Relaxed crystal structures

Eu11Zn6Sb12 (C2/m), relaxed in r2SCAN+rVV10:
{"group": "C2/m", "cell": {"a": 31.72, "b": 4.558, "c": 12.159, "beta": 109.95}, "sites": [["Eu", "2a", 0, 0, 0], ["Eu", "4i", 0.0191, 0, 0.6766], ["Eu", "4i", 0.115, 0, 0.5106], ["Eu", "4i", 0.1256, 0, 0.0198], ["Eu", "4i", 0.1994, 0, 0.3453], ["Eu", "4i", 0.2802, 0, 0.1393], ["Zn", "4i", 0.2186, 0, 0.6702], ["Zn", "4i", 0.4007, 0, 0.2561], ["Zn", "4i", 0.4546, 0, 0.75], ["Sb", "4i", 0.0864, 0, 0.2355], ["Sb", "4i", 0.1466, 0, 0.7842], ["Sb", "4i", 0.2949, 0, 0.8596], ["Sb", "4i", 0.3072, 0, 0.4599], ["Sb", "4i", 0.4533, 0, 0.1186], ["Sb", "4i", 0.4545, 0, 0.4977]]}

Eu4Sb2O (I4/mmm), relaxed in r2SCAN+rVV10:
{"group": "I4/mmm", "cell": {"a": 4.839, "c": 16.73}, "sites": [["Eu", "4c", 0, 0.5, 0], ["Eu", "4e", 0, 0, 0.1661], ["Sb", "4e", 0, 0, 0.3618], ["O", "2a", 0, 0, 0]]}

EuNi2Sb2 (I4/mmm), relaxed in r2SCAN+rVV10:
{"group": "I4/mmm", "cell": {"a": 4.353, "c": 10.653}, "sites": [["Eu", "2a", 0, 0, 0], ["Ni", "4d", 0, 0.5, 0.25], ["Sb", "4e", 0, 0, 0.3627]]}

SrNi2Sb2 (I4/mmm), no spin, relaxed in r2SCAN+rVV10:
{"group": "I4/mmm", "cell": {"a": 4.413, "c": 10.756}, "sites": [["Sr", "2a", 0, 0, 0], ["Ni", "4d", 0, 0.5, 0.25], ["Sb", "4e", 0, 0, 0.3596]]}

EuZn5 (P6/mmm), relaxed in r2SCAN+rVV10:
{"group": "P6/mmm", "cell": {"a": 5.338, "c": 4.179}, "sites": [["Eu", "1a", 0, 0, 0], ["Zn", "2c", "1/3", "2/3", 0], ["Zn", "3g", 0.5, 0, 0.5]]}

EuSbO4 (P21/c), relaxed in r2SCAN+rVV10:
{"group": "P2_1/c", "cell": {"a": 7.611, "b": 5.402, "c": 7.554, "beta": 99.54}, "sites": [["Eu", "4e", 0.1442, 0.2286, 0.396], ["Sb", "4e", 0.3373, 0.7308, 0.1954], ["O", "4e", 0.1196, 0.5177, 0.1701], ["O", "4e", 0.1672, 0.502, 0.627], ["O", "4e", 0.3322, 0.632, 0.9412], ["O", "4e", 0.4382, 0.0889, 0.8051]]}

LaSbO4 (P21/c), relaxed in r2SCAN+rVV10:
{"group": "P2_1/c", "cell": {"a": 7.686, "b": 5.592, "c": 7.767, "beta": 101.72}, "sites": [["La", "4e", 0.1563, 0.2307, 0.4048], ["Sb", "4e", 0.3349, 0.7336, 0.2016], ["O", "4e", 0.1212, 0.5254, 0.1723], ["O", "4e", 0.1684, 0.505, 0.6363], ["O", "4e", 0.333, 0.6562, 0.9489], ["O", "4e", 0.4439, 0.0838, 0.7889]]}

EuZnGe (P63/mmc), relaxed in r2SCAN+rVV10:
{"group": "P6_3/mmc", "cell": {"a": 4.263, "c": 8.493}, "sites": [["Eu", "2a", 0, 0, 0], ["Zn", "2c", "1/3", "2/3", 0.25], ["Ge", "2d", "1/3", "2/3", 0.75]]}

Eu2Zn2P3 (C2/m), relaxed in r2SCAN+rVV10:
{"group": "C2/m", "cell": {"a": 15.334, "b": 4.078, "c": 11.378, "beta": 126.63}, "sites": [["Eu", "4i", 0.1064, 0, 0.4498], ["Eu", "4i", 0.2301, 0, 0.8332], ["Zn", "4i", 0.0908, 0, 0.153], ["Zn", "4i", 0.4562, 0, 0.183], ["P", "4i", 0.1119, 0, 0.9599], ["P", "4i", 0.3477, 0, 0.7015], ["P", "4i", 0.4267, 0, 0.3797]]}

Eu2Zn2As3 (C2/m), relaxed in r2SCAN+rVV10:
{"group": "C2/m", "cell": {"a": 15.713, "b": 4.204, "c": 11.747, "beta": 126.18}, "sites": [["Eu", "4i", 0.1031, 0, 0.448], ["Eu", "4i", 0.2331, 0, 0.836], ["Zn", "4i", 0.0904, 0, 0.1552], ["Zn", "4i", 0.4566, 0, 0.1847], ["As", "4i", 0.1124, 0, 0.9609], ["As", "4i", 0.3449, 0, 0.6966], ["As", "4i", 0.419, 0, 0.3705]]}

EuZn2Sn2 (P4/nmm), relaxed in r2SCAN+rVV10:
{"group": "P4/nmm", "origin": 2, "cell": {"a": 4.57, "c": 11.121}, "sites": [["Eu", "2c", 0.25, 0.25, 0.2449], ["Zn", "2a", 0.75, 0.25, 0], ["Zn", "2c", 0.25, 0.25, 0.6371], ["Sn", "2b", 0.75, 0.25, 0.5], ["Sn", "2c", 0.25, 0.25, 0.8673]]}

EuZn2Sb2 (P-3m1), relaxed in r2SCAN+rVV10:
{"group": "P-3m1", "cell": {"a": 4.486, "c": 7.425}, "sites": [["Eu", "1a", 0, 0, 0], ["Zn", "2d", "1/3", "2/3", 0.3622], ["Sb", "2d", "1/3", "2/3", 0.7348]]}
